Relaxed structures from a DFT study of Os vacancy in OsAl (Pm-3m)

They can include metastable forms and reference structures, such as a clean host or a free molecule. Learned potentials proposed many of the starting structures, and made any amorphous part.

A periodic cell (Al54Os53), relaxed in r2SCAN:
107
Lattice="8.993 8.993 0 8.993 0 8.993 8.993 -8.993 0" pbc="T T T"
Al 9.016 -8.971 0.022
Al 9.016 -6.018 0.022
Al 11.969 -6.018 0.022
Al 5.996 -2.998 0.015
Al 14.989 -2.998 0.015
Al 2.975 0.022 0.022
Al 8.997 0.003 0.002
Al 11.988 0.003 0.002
Al 8.997 2.994 0.003
Al 11.988 2.994 0.003
Os 7.513 -4.514 1.498
Os 10.492 -4.465 1.498
Os 13.472 -4.515 1.498
Os 4.479 -1.481 1.498
Os 7.497 -1.497 1.498
Os 10.492 -1.495 1.498
Os 13.487 -1.497 1.498
Os 16.506 -1.481 1.498
Os 4.529 1.498 1.498
Os 7.498 1.498 1.498
Os 10.492 1.499 1.498
Os 13.486 1.498 1.498
Os 16.455 1.498 1.498
Os 7.497 4.494 1.498
Os 10.492 4.492 1.498
Os 13.488 4.494 1.498
Os 10.492 7.462 1.499
Al 11.969 -8.971 2.975
Al 9.016 -6.017 2.974
Al 11.969 -6.018 2.974
Al 14.993 -5.987 3.006
Al 5.996 -2.998 2.981
Al 8.984 -2.994 3.006
Al 12 -2.994 3.006
Al 14.989 -2.998 2.981
Al 17.977 -3.002 3.006
Al 6 -0.01 3.006
Al 8.996 0.003 2.994
Al 11.988 0.003 2.994
Al 14.985 -0.01 3.006
Al 18.009 0.021 2.974
Al 8.996 2.994 2.994
Al 11.988 2.994 2.994
Al 14.985 3.007 3.006
Al 12.001 5.991 3.006
Os 13.472 -7.494 4.478
Os 10.492 -4.515 4.478
Os 13.489 -4.498 4.494
Os 16.483 -4.493 4.5
Os 7.49 -1.503 4.5
Os 10.492 -1.497 4.493
Os 13.494 -1.503 4.5
Os 16.489 -1.498 4.495
Os 19.485 -1.481 4.478
Os 7.497 1.499 4.494
Os 10.492 1.499 4.492
Os 13.488 1.498 4.493
Os 16.506 1.498 4.477
Os 19.485 1.499 4.528
Os 10.492 4.494 4.493
Os 13.494 4.5 4.5
Os 16.489 4.495 4.494
Os 13.489 7.495 4.495
Al 14.989 -8.978 5.995
Al 12 -5.986 5.999
Al 14.989 -6.011 5.995
Al 17.977 -5.986 5.991
Al 9.009 -2.998 5.995
Al 11.976 -2.998 5.995
Al 14.988 -2.998 5.995
Al 18.002 -2.998 5.995
Al 20.969 -2.998 5.995
Al 8.984 -0.009 5.991
Al 12 -0.009 5.991
Al 14.989 0.015 5.995
Al 17.977 -0.01 5.999
Al 20.993 -0.01 5.998
Al 12 3.007 5.991
Al 14.989 2.982 5.995
Al 17.977 3.007 5.998
Al 14.989 5.995 5.995
Os 16.506 -7.495 7.512
Os 13.494 -4.493 7.49
Os 16.489 -4.498 7.495
Os 19.485 -4.514 7.511
Os 10.492 -1.481 7.511
Os 13.488 -1.497 7.495
Os 16.483 -1.503 7.489
Os 19.485 -1.497 7.496
Os 22.487 -1.503 7.489
Os 10.492 1.499 7.461
Os 13.472 1.499 7.512
Os 16.49 1.499 7.496
Os 19.485 1.499 7.497
Os 22.481 1.498 7.496
Os 13.489 4.495 7.495
Os 16.484 4.5 7.489
Os 19.485 4.494 7.496
Os 16.489 7.495 7.495
Al 14.985 -5.987 8.983
Al 12 -3.002 8.983
Al 17.977 -2.994 8.983
Al 20.993 -2.994 8.983
Al 14.993 -0.01 8.983
Al 23.978 -0.01 8.983
Al 14.993 3.006 8.983
Al 17.977 5.991 8.983
